Relaxed crystal structures

Hg2AuSbF6 (P-31m), relaxed in r2SCAN+rVV10:
{"group": "P-31m", "cell": {"a": 4.894, "c": 7.396}, "sites": [["Au", "1a", 0, 0, 0], ["Hg", "2c", "1/3", "2/3", 0], ["Sb", "1b", 0, 0, 0.5], ["F", "6k", 0.3134, 0, 0.3488]]}

Hg2AuSbF6 (P312), relaxed in r2SCAN+rVV10:
{"group": "P312", "cell": {"a": 4.896, "c": 7.443}, "sites": [["Hg", "1a", 0, 0, 0], ["Hg", "1c", "1/3", "2/3", 0], ["Au", "1e", "2/3", "1/3", 0], ["Sb", "1b", 0, 0, 0.5], ["F", "6l", 0.309, -0.0031, 0.3476]]}

Hg2AuSbF6 (R-3), relaxed in r2SCAN+rVV10:
{"group": "R-3", "cell": {"a": 4.866, "c": 22.33}, "sites": [["Au", "3a", 0, 0, 0], ["Hg", "6c", 0, 0, 0.3216], ["Sb", "3b", 0, 0, 0.5], ["F", "18f", 0.3093, -0.0082, 0.4496]]}

Hg2AuSbF6 (R-3), relaxed in r2SCAN:
{"group": "R-3", "cell": {"a": 4.914, "c": 22.571}, "sites": [["Au", "3a", 0, 0, 0], ["Hg", "6c", 0, 0, 0.3215], ["Sb", "3b", 0, 0, 0.5], ["F", "18f", 0.3049, -0.0099, 0.4499]]}

Hg2CdSbF6 (P-31m), relaxed in r2SCAN+rVV10:
{"group": "P-31m", "cell": {"a": 5.045, "c": 7.406}, "sites": [["Cd", "1a", 0, 0, 0], ["Hg", "2c", "1/3", "2/3", 0], ["Sb", "1b", 0, 0, 0.5], ["F", "6k", 0.3015, 0, 0.3469]]}

AgHg2SbF6 (R-3), relaxed in r2SCAN+rVV10:
{"group": "R-3", "cell": {"a": 4.933, "c": 22.076}, "sites": [["Ag", "3a", 0, 0, 0], ["Hg", "6c", 0, 0, 0.3246], ["Sb", "3b", 0, 0, 0.5], ["F", "18f", 0.3119, 0.0032, 0.4492]]}

CuHg2SbF6 (P-31m), relaxed in r2SCAN+rVV10:
{"group": "P-31m", "cell": {"a": 4.8, "c": 7.311}, "sites": [["Cu", "1a", 0, 0, 0], ["Hg", "2c", "1/3", "2/3", 0], ["Sb", "1b", 0, 0, 0.5], ["F", "6k", 0.3163, 0, 0.3448]]}

TlHg2SbF6 (P-31m), relaxed in r2SCAN+rVV10:
{"group": "P-31m", "cell": {"a": 5.617, "c": 7.313}, "sites": [["Tl", "1a", 0, 0, 0], ["Hg", "2c", "1/3", "2/3", 0], ["Sb", "1b", 0, 0, 0.5], ["F", "6k", 0.2717, 0, 0.3457]]}

Hg2SbF6 (Cmmm), relaxed in r2SCAN+rVV10:
{"group": "Cmmm", "cell": {"a": 5.395, "b": 9.777, "c": 5.828}, "sites": [["Sb", "2a", 0, 0, 0], ["F", "4i", 0, 0.1939, 0], ["F", "8o", 0.2452, 0, 0.2331], ["Hg", "4f", 0.25, 0.25, 0.5]]}

NeHg2SbF6 (P2/m), relaxed in r2SCAN+rVV10:
{"group": "P2/m", "cell": {"a": 5.615, "b": 5.406, "c": 6.059, "beta": 90.92}, "sites": [["Sb", "1a", 0, 0, 0], ["F", "2m", 0.3046, 0, 0.8679], ["F", "4o", 0.1013, 0.2444, 0.2045], ["Hg", "2l", 0.5, 0.252, 0.5], ["Ne", "1e", 0.5, 0.5, 0]]}

HeHg2SbF6 (P-1), relaxed in r2SCAN+rVV10:
{"group": "P-1", "cell": {"a": 5.079, "b": 5.486, "c": 6.481, "alpha": 82.19, "beta": 67.86, "gamma": 78.69}, "sites": [["He", "1a", 0, 0, 0], ["Hg", "2i", 0.2315, 0.4533, 1.0595], ["Sb", "1f", 0.5, 0, 0.5], ["F", "2i", 0.2539, 0.312, 0.533], ["F", "2i", 0.1767, 0.8336, 0.6334], ["F", "2i", 0.4778, -0.0135, 0.2154]]}

NeHg2SbF6 (P-1), relaxed in r2SCAN+rVV10:
{"group": "P-1", "cell": {"a": 5.211, "b": 5.75, "c": 6.277, "alpha": 85.62, "beta": 75.98, "gamma": 73.02}, "sites": [["Ne", "1a", 0, 0, 0], ["Hg", "2i", 0.2677, 0.4506, 0.9946], ["Sb", "1f", 0.5, 0, 0.5], ["F", "2i", 0.1733, 0.2503, 0.6068], ["F", "2i", 0.3162, 0.7612, 0.608], ["F", "2i", 0.4028, 0.0023, 0.2255]]}

Hg2AuSbF6 (R3), relaxed in r2SCAN:
{"group": "R3", "cell": {"a": 4.92, "c": 22.48}, "sites": [["Hg", "3a", 0, 0, 0.001], ["Hg", "3a", 0, 0, 0.3199], ["Au", "3a", 0, 0, 0.6691], ["Sb", "3a", 0, 0, 0.4967], ["F", "9b", 0.3112, 0.0041, 0.4463], ["F", "9b", 0.6886, 0.0004, 0.5465]]}

Hg2AuSbF6 (R3), relaxed in r2SCAN+rVV10:
{"group": "R3", "cell": {"a": 4.874, "c": 22.22}, "sites": [["Hg", "3a", 0, 0, 0.001], ["Hg", "3a", 0, 0, 0.3195], ["Au", "3a", 0, 0, 0.6691], ["Sb", "3a", 0, 0, 0.4967], ["F", "9b", 0.3147, 0.0043, 0.4458], ["F", "9b", 0.6847, -0.0003, 0.5468]]}
